Relaxed structures from a DFT study of one Y atom on free-standing monolayer h-BN with a single B vacancy whose 3 rim atoms are replaced by O

They can include metastable forms and reference structures, such as a clean host or a free molecule. Learned potentials proposed many of the starting structures, and made any amorphous part.

A slab (B35N33O3Y, net moment 1 μB), relaxed in r2SCAN+rVV10:
72
Lattice="14.9964 0 0 -7.4982 12.9873 0 0 0 14" pbc="T T F"
B 5.004 0.008 6.021
B 7.497 0.009 6.019
B 9.991 0.008 6.022
N 4.988 1.449 6.047
N 10.006 1.45 6.044
N 7.497 1.452 6.039
N -3.746 7.938 6.048
N -1.249 7.94 6.038
N 1.247 7.94 6.043
B -2.497 8.66 6.029
B -0.001 8.662 6.03
B 2.495 8.66 6.038
N -4.98 10.098 6.033
N -2.493 10.103 6.003
N -0.001 10.106 6.008
N 2.49 10.104 6.011
B -3.737 10.82 6.009
B -1.247 10.828 6.005
B 1.245 10.828 6.008
B 3.735 10.82 6.019
O -6.168 12.238 6.037
O 6.166 12.241 6.027
N -3.741 12.269 6.004
N -1.249 12.273 6.007
N 1.246 12.273 6.009
N 3.739 12.269 6.009
B 4.983 12.974 6.048
N 2.463 1.431 6.102
N 12.531 1.432 6.094
B 3.731 2.162 6.083
B 6.243 2.172 6.057
B 8.75 2.172 6.054
B 11.263 2.163 6.076
N -1.249 3.616 6.123
N 1.247 3.616 6.128
N 3.742 3.606 6.095
N 6.246 3.615 6.08
N 8.748 3.615 6.076
N 11.252 3.607 6.087
B -2.503 4.336 6.095
B -0.001 4.342 6.124
B 2.5 4.336 6.103
B 4.996 4.334 6.092
B 7.497 4.339 6.088
B 9.998 4.335 6.085
N -2.5 5.775 6.075
N -0.001 5.778 6.089
N 2.498 5.775 6.083
N 4.999 5.78 6.094
N 7.497 5.784 6.103
N 9.995 5.78 6.085
B -3.75 6.498 6.071
B -1.251 6.499 6.069
B 1.249 6.499 6.074
B 3.748 6.498 6.08
B 6.249 6.509 6.105
B 8.745 6.508 6.099
N 3.744 7.938 6.059
N 6.251 7.958 6.108
N 8.744 7.958 6.1
B -4.993 8.66 6.061
B 4.99 8.662 6.075
B 7.497 8.692 6.113
N 4.977 10.098 6.051
N 7.498 10.162 6.11
B -6.209 10.828 6.124
B 6.207 10.83 6.146
B -4.985 12.973 6.052
B -1.233 2.186 6.182
B 1.229 2.185 6.188
O -0.002 1.534 6.314
Y 7.486 12.546 7.997

A slab (B35N33O3Y, net moment 1 μB), relaxed in r2SCAN+rVV10:
72
Lattice="14.9964 0 0 -7.4982 12.9873 0 0 0 14" pbc="T T F"
N 4.985 1.434 6.046
N 7.493 1.439 6.019
N 10 1.437 6.021
N 12.518 1.416 6.039
O -0.025 1.518 5.998
B -1.243 2.179 6.036
B 8.745 2.161 6.028
B 11.256 2.151 6.025
N 8.743 3.603 6.043
N 11.246 3.596 6.019
B 9.994 4.322 6.036
B 12.491 4.327 6.035
N -2.506 5.769 6.028
N 9.99 5.769 6.044
B -1.253 6.49 6.033
B 11.242 6.488 6.029
N -3.754 7.931 6.014
N -1.252 7.932 6.01
B -2.501 8.65 5.998
B 9.996 8.649 6.045
B -0.002 8.653 6.023
N -4.996 10.094 6.031
N -2.497 10.092 5.974
N -0.001 10.096 6
B -3.739 10.811 5.992
B -1.248 10.817 5.979
B 1.246 10.819 6.024
N -3.736 12.25 5.979
N -1.247 12.26 5.976
N 1.247 12.262 6.007
B -2.493 12.982 5.995
B -0.002 12.984 5.999
B 2.491 12.985 6.03
N 2.464 1.403 6.135
B 3.723 2.143 6.114
B 6.238 2.159 6.052
N -1.256 3.611 6.052
N 6.241 3.601 6.089
B 0.002 4.334 6.101
B 4.986 4.317 6.13
B 7.491 4.324 6.078
N -0.004 5.774 6.064
N 2.496 5.771 6.123
N 4.995 5.767 6.135
N 7.493 5.77 6.101
B 1.247 6.491 6.087
B 3.745 6.488 6.127
B 6.244 6.492 6.13
B 8.74 6.493 6.08
N 1.248 7.934 6.062
N 3.747 7.934 6.116
N 6.249 7.944 6.148
N 8.739 7.944 6.093
B 2.496 8.652 6.085
B 4.994 8.652 6.141
B 7.494 8.676 6.148
N 2.495 10.096 6.069
B -6.222 10.82 6.14
B 3.737 10.815 6.108
N 3.741 12.258 6.076
B -4.971 12.961 6.088
B 4.982 12.964 6.148
N 1.241 3.621 6.191
N 3.736 3.591 6.157
B 2.488 4.325 6.162
N 4.992 10.099 6.152
N 7.496 10.145 6.196
B 6.219 10.83 6.236
O -6.165 12.214 6.192
B 1.212 2.173 6.325
O 6.16 12.225 6.339
Y 0.214 0.338 8.026

A slab (B35N33O3Y, net moment 1 μB), relaxed in r2SCAN+rVV10:
72
Lattice="14.9964 0 0 -7.4982 12.9873 0 0 0 14" pbc="T T F"
O 12.898 0.048 5.764
Y 7.338 12.545 6.082
B 12.326 0.129 6.99
O -0.016 1.536 7.476
N 3.72 12.266 7.469
N 12.507 1.451 7.685
B 1.226 2.167 7.726
B 13.723 2.187 7.704
B 3.775 10.84 7.658
B 6.295 10.85 7.69
B 2.504 12.972 7.75
N 2.453 1.392 7.811
N 2.527 10.102 7.839
N 5.041 10.115 7.763
N 10.005 1.434 7.866
B 3.731 2.134 7.896
B 11.262 2.152 7.902
N -1.242 3.6 7.949
N 1.251 3.592 7.863
N 3.745 3.579 7.914
B 0.004 4.326 7.945
B 2.508 4.318 7.916
N 3.774 7.935 7.935
B 2.525 8.661 7.923
B 5.024 8.672 7.919
B 1.272 10.813 7.913
O -6.155 12.171 7.88
N 1.256 12.254 7.907
B -4.975 12.932 7.908
N 4.986 1.423 7.964
N 7.499 1.43 7.982
B 6.248 2.148 7.986
B 8.758 2.148 7.979
N 6.25 3.59 8.009
B 5.002 4.31 7.975
N 0.016 5.761 8.031
N 2.514 5.759 7.96
N 5.008 5.756 7.997
B 1.268 6.488 7.997
B 3.766 6.491 7.965
N 1.273 7.93 7.999
N 6.266 7.932 8.029
N 0.021 10.088 8.025
N 7.529 10.096 7.997
N -1.239 12.25 8.042
B -2.484 12.969 8.022
B 0.013 12.973 7.98
N 8.754 3.591 8.075
N 11.258 3.591 8.082
B 7.504 4.312 8.071
B 10.006 4.308 8.126
B 12.501 4.316 8.073
N 7.506 5.756 8.114
B -1.235 6.48 8.113
B 6.259 6.484 8.051
N -1.228 7.921 8.134
B 0.022 8.647 8.052
B 7.517 8.644 8.089
B -6.199 10.767 8.052
B -3.72 10.795 8.15
B -1.226 10.807 8.077
N -3.735 12.242 8.06
N -2.483 5.755 8.159
N 10.009 5.752 8.197
B -3.735 6.47 8.206
B 8.758 6.472 8.176
N -3.728 7.913 8.236
N 8.763 7.918 8.196
B -4.978 8.624 8.225
B -2.478 8.637 8.185
N -4.968 10.071 8.208
N -2.476 10.082 8.162

A slab (B35N33O3Y, net moment 1 μB), relaxed in r2SCAN+rVV10:
72
Lattice="14.9964 0 0 -7.4982 12.9873 0 0 0 14" pbc="T T F"
O 0.286 1.811 5.681
B -1.139 2.257 5.838
B 1.387 2.305 6.311
N 2.496 1.448 6.753
N -1.19 3.554 6.758
N 1.311 3.664 6.784
B 0.022 4.343 6.838
B 2.492 0.006 6.97
B 3.756 2.169 7.006
B 4.988 0.002 7.138
N 3.773 3.613 7.086
B 12.539 4.234 7.129
B 2.538 4.359 7.051
N -2.488 5.712 7.148
N 0.01 5.767 7.052
B -1.256 6.465 7.111
N -3.769 12.273 7.077
N 4.992 1.445 7.151
N 2.517 5.784 7.214
B 1.252 6.488 7.176
N -3.76 7.919 7.241
N -1.268 7.914 7.172
B -2.516 8.642 7.197
B -0.021 8.639 7.239
N -5.028 10.121 7.244
N -2.526 10.093 7.186
B -3.767 10.826 7.165
B -1.275 10.812 7.229
O -6.214 12.288 7.161
N -1.277 12.258 7.234
B 6.25 2.163 7.283
N 6.265 3.607 7.319
B 5.022 4.332 7.252
N 5.015 5.778 7.343
B 3.762 6.498 7.329
B 11.262 6.456 7.255
N 1.236 7.923 7.272
B 9.99 8.659 7.297
N -0.032 10.083 7.29
B -6.257 10.88 7.32
N 7.487 1.433 7.384
B 7.524 4.321 7.403
B 10.048 4.282 7.435
N 10.015 5.743 7.352
N 7.513 5.772 7.414
B 6.266 6.502 7.416
B 8.765 6.487 7.389
N 3.746 7.936 7.422
N 8.741 7.953 7.388
B 2.48 8.639 7.394
B 1.21 10.802 7.426
B -0.03 12.977 7.366
B 8.749 2.144 7.503
N 11.308 3.535 7.474
N 8.77 3.591 7.472
N 6.256 7.957 7.486
B 4.99 8.656 7.518
B 7.496 8.7 7.472
N 2.458 10.071 7.491
N 7.479 10.187 7.532
N 1.198 12.242 7.491
N 9.974 1.414 7.681
N 4.968 10.093 7.662
B 3.688 10.785 7.668
B 6.19 10.841 7.745
B 2.43 12.963 7.683
B 11.272 2.094 7.826
N 3.642 12.2 7.837
Y -0.449 1.28 7.866
O 6.081 12.203 8.065
B 4.818 12.936 8.119
N 12.392 1.336 8.319
